Relaxed surfaces of CeS (Fm-3m)

Miller indices refer to the conventional cell with roughly a = 5.8 Å. A slab's termination, or an adsorbate's site, needn't be the most stable one. Unless it was free, the lattice is the bulk crystal's, which may come from another functional.

A (100) slab (8 Ce and 8 S atoms, net moment 0.2 μB), relaxed in r2SCAN:
16
Lattice="5.808 0 0 0 5.808 0 0 0 24.292" pbc="T T F"
S 0 0 7.679
S 2.904 2.904 7.705
Ce 2.904 0 7.953
Ce 0 2.904 7.956
Ce 0 0 10.669
S 2.904 0 10.734
S 0 2.904 10.743
Ce 2.904 2.904 10.665
S 2.904 2.904 13.549
S 0 0 13.558
Ce 2.904 0 13.623
Ce 0 2.904 13.627
Ce 0 0 16.339
Ce 2.904 2.904 16.336
S 2.904 0 16.613
S 0 2.904 16.587
